Relaxed structures from a DFT study of the aqueous cleavage of the P-O bond of PH(O)(OCH2CH3)-OCH2CH3 by OH⁻; 3 further explicit waters

They can include metastable forms and fragments. Learned potentials proposed many of the starting structures.

The reactants' complex (4 C, 18 H, 7 O and 1 P atoms, charge -1, singlet), relaxed in B3LYP-D4 in a continuum of water:
30
pbc="F F F"
C -0.227 -3.459 0.551
C -0.887 -2.514 -0.425
O -0.677 -1.144 0.045
P -1.558 0.057 -0.491
O -1.492 0.302 -1.949
O -1.025 1.287 0.336
C -0.986 1.296 1.801
C -0.921 2.73 2.267
O 0.983 -0.452 -3.229
O 2.619 0.809 -1.598
O 2.164 -0.508 0.62
O 1.118 2.871 -0.986
H -0.671 -3.366 1.553
H -0.368 -4.493 0.202
H 0.854 -3.261 0.619
H -0.45 -2.588 -1.431
H -1.971 -2.694 -0.493
H -2.851 -0.207 -0.03
H -1.889 0.786 2.172
H -0.101 0.721 2.107
H -0.022 3.23 1.877
H -1.811 3.292 1.945
H -0.877 2.749 3.367
H 0.12 -0.212 -2.842
H 1.653 0.023 -2.641
H 3.537 0.961 -1.862
H 1.229 -0.751 0.509
H 2.389 -0.006 -0.231
H 0.38 2.432 -0.531
H 1.738 2.109 -1.235

The products' complex (4 C, 18 H, 7 O and 1 P atoms, charge -1, singlet), relaxed in B3LYP-D4 in a continuum of water:
30
pbc="F F F"
C -2.527 2.18 -0.39
C -2.511 0.675 -0.548
O -1.211 0.28 -1.041
P -0.869 -1.253 -1.392
O 0.613 -1.28 -1.674
O 2.262 0.074 0.055
C 1.652 1.267 0.558
C 1.575 2.369 -0.486
O -1.414 -2.171 -0.331
O 2.085 -1.963 1.901
O -0.68 -1.848 2.249
O 1.976 -3.451 -0.521
H -1.75 2.507 0.319
H -3.507 2.502 -0.004
H -2.352 2.681 -1.355
H -3.283 0.34 -1.261
H -2.692 0.171 0.415
H -1.574 -1.481 -2.584
H 2.267 1.59 1.414
H 0.645 1.033 0.946
H 0.969 2.052 -1.349
H 1.106 3.268 -0.053
H 2.58 2.643 -0.846
H 1.658 -0.351 -0.603
H 2.223 -1.193 1.298
H 1.119 -1.93 2.096
H -0.971 -1.943 1.303
H -0.949 -0.953 2.503
H 2.068 -3.074 0.381
H 1.491 -2.745 -1.001

An intermediate (4 C, 18 H, 7 O and 1 P atoms, charge -1, singlet), relaxed in B3LYP-D4 in a continuum of water:
30
pbc="F F F"
C -3.288 -3.015 1.043
C -2.025 -2.174 1.123
O -2.169 -1.018 0.306
P -0.886 0.123 0.098
O -0.554 0.362 1.563
O 0.224 1.459 -0.438
C 0.186 1.853 -1.799
C 0.691 3.279 -1.956
O -0.022 -0.979 -0.716
O 2.703 1.377 0.564
O 1.773 -0.167 2.718
O 2.622 -0.619 -1.286
H -3.477 -3.347 0.009
H -3.193 -3.91 1.679
H -4.165 -2.442 1.386
H -1.154 -2.769 0.793
H -1.835 -1.875 2.17
H -1.85 0.826 -0.633
H 0.796 1.166 -2.417
H -0.854 1.78 -2.176
H 0.067 3.982 -1.382
H 1.73 3.37 -1.6
H 0.666 3.58 -3.016
H 0.919 -0.737 -0.924
H 2.56 0.859 1.387
H 1.774 1.498 0.219
H 0.885 -0.019 2.282
H 1.963 -1.108 2.592
H 3.085 -1.413 -0.98
H 2.829 0.078 -0.611
